Relaxed structures: P63/mmc CuS(0001) on R-3 MgPSe3(0001)

3 cells of CuS(0001) on 1 of MgPSe3(0001), with [01-10] along [1-210]; the film is strained by −1.7% and −1.7% in the plane and +0.9% along its normal. The learned potential PET-MAD placed the film on the substrate, for up to three pairs of terminations. DFT then relaxed up to 6 Å on each side of the interface, with the rest of the substrate held and the rest of the film rigid, and the same atoms of each slab alone.

The strained slab of P63/mmc CuS(0001) alone (18 Cu and 18 S atoms), relaxed in r2SCAN+rVV10:
36
Lattice="6.3918 0 0 -3.1959 5.5354 0 0 0 26.88" pbc="T T F"
Cu 5.256 1.832 6.613
Cu 2.06 3.677 6.613
Cu -1.135 5.522 6.613
S 4.192 3.679 6.849
S 0.997 1.834 6.851
S 0.997 5.524 6.85
S 0.992 1.831 9.02
S 4.188 3.676 9.019
S 0.992 5.521 9.02
Cu 3.125 1.837 9.774
Cu -0.072 3.682 9.774
Cu 3.125 5.526 9.774
S 3.147 1.825 12.059
Cu 5.278 1.825 12.058
S -0.049 3.67 12.059
Cu 2.082 3.67 12.058
Cu -1.114 5.515 12.058
S 3.147 5.515 12.059
Cu 3.148 1.83 14.386
Cu -0.048 3.675 14.386
Cu 3.148 5.521 14.386
S 1.018 1.829 15.114
S 4.214 3.675 15.114
S 1.018 5.52 15.114
S 1.015 1.818 17.205
S 4.211 3.663 17.205
S 1.015 5.508 17.205
Cu 5.277 1.818 17.979
Cu 2.081 3.663 17.979
Cu -1.115 5.508 17.979
Cu 3.14 1.82 20.288
S 5.271 1.82 20.255
Cu -0.056 3.666 20.288
S 2.075 3.665 20.255
S -1.121 5.511 20.255
Cu 3.14 5.511 20.288

The interface (18 Cu, 6 Mg, 6 P, 18 S and 18 Se atoms), relaxed in r2SCAN+rVV10:
66
Lattice="6.3918 0 0 -3.1959 5.5354 0 0 0 48" pbc="T T F"
Se 4.251 0.018 7.191
Se 1.085 1.837 7.19
Se 4.244 3.675 7.191
P 3.195 1.844 7.793
Mg 6.388 0.001 8.914
Mg -0.004 3.691 8.897
P 3.195 1.847 10.006
Se 2.148 0.017 10.612
Se 5.304 1.856 10.615
Se 2.131 3.669 10.611
Se 1.035 1.837 13.899
Se -2.122 3.72 13.899
Se 1.087 5.513 13.899
P 0 0 14.502
Mg 3.196 1.845 15.585
Mg 0 3.69 15.635
P 0 0 16.718
Se 2.109 0.022 17.322
Se 5.318 1.815 17.322
Se 2.161 3.698 17.322
Se 1.062 1.845 20.593
Se 4.273 3.656 20.593
Se 1.04 5.504 20.594
P -0.006 3.668 21.198
Mg 3.19 1.822 22.311
Mg 3.19 5.513 22.289
P -0.006 3.667 23.421
Se -1.058 1.831 24.028
Se 2.11 3.674 24.028
Se -1.071 5.496 24.029
Cu 5.318 1.812 26.773
Cu 2.116 3.654 26.766
Cu -1.074 5.496 26.773
S 1.059 1.805 27.222
S 4.244 3.655 27.222
S 1.058 5.505 27.223
Cu 1.056 1.807 29.465
Cu 4.249 3.653 29.465
Cu 1.056 5.499 29.465
S 3.186 1.808 30.226
S -0.01 3.654 30.224
S 3.186 5.499 30.226
S 3.187 1.811 32.317
S -0.009 3.656 32.317
S 3.187 5.501 32.317
Cu 5.318 1.81 33.045
Cu 2.122 3.656 33.045
Cu -1.074 5.501 33.045
Cu 1.063 1.81 35.374
S 5.324 1.81 35.373
S 2.128 3.655 35.373
Cu 4.259 3.655 35.374
S -1.068 5.5 35.373
Cu 1.063 5.5 35.374
Cu 5.302 1.796 37.682
Cu 2.106 3.641 37.682
Cu -1.09 5.486 37.682
S 3.172 1.796 38.4
S -0.024 3.641 38.4
S 3.172 5.486 38.4
S 3.163 1.8 40.587
S -0.033 3.645 40.587
S 3.163 5.49 40.587
Cu 1.032 1.8 40.839
Cu 4.228 3.645 40.839
Cu 1.033 5.49 40.839

The strained slab of P63/mmc CuS(0001) alone (18 Cu and 18 S atoms), relaxed in r2SCAN+rVV10:
36
Lattice="6.3918 0 0 -3.1959 5.5354 0 0 0 26.88" pbc="T T F"
S 1.057 1.812 6.628
Cu 5.318 1.814 6.609
Cu 2.122 3.658 6.613
S 4.253 3.659 6.628
Cu -1.073 5.503 6.613
S 1.058 5.503 6.628
Cu 1.056 1.807 8.902
Cu 4.252 3.653 8.902
Cu 1.056 5.497 8.901
S 3.187 1.808 9.695
S -0.009 3.653 9.695
S 3.186 5.498 9.695
S 3.188 1.812 11.782
S -0.008 3.657 11.782
S 3.188 5.503 11.782
Cu 5.319 1.812 12.51
Cu 2.123 3.657 12.51
Cu -1.073 5.502 12.51
Cu 1.064 1.811 14.839
S 5.325 1.811 14.838
S 2.129 3.657 14.838
Cu 4.26 3.657 14.839
S -1.067 5.502 14.838
Cu 1.064 5.502 14.839
Cu 5.304 1.798 17.147
Cu 2.108 3.643 17.147
Cu -1.088 5.488 17.147
S 3.174 1.798 17.865
S -0.022 3.643 17.865
S 3.174 5.488 17.865
S 3.165 1.801 20.052
S -0.031 3.646 20.052
S 3.165 5.491 20.052
Cu 1.034 1.801 20.304
Cu 4.23 3.646 20.304
Cu 1.034 5.491 20.304
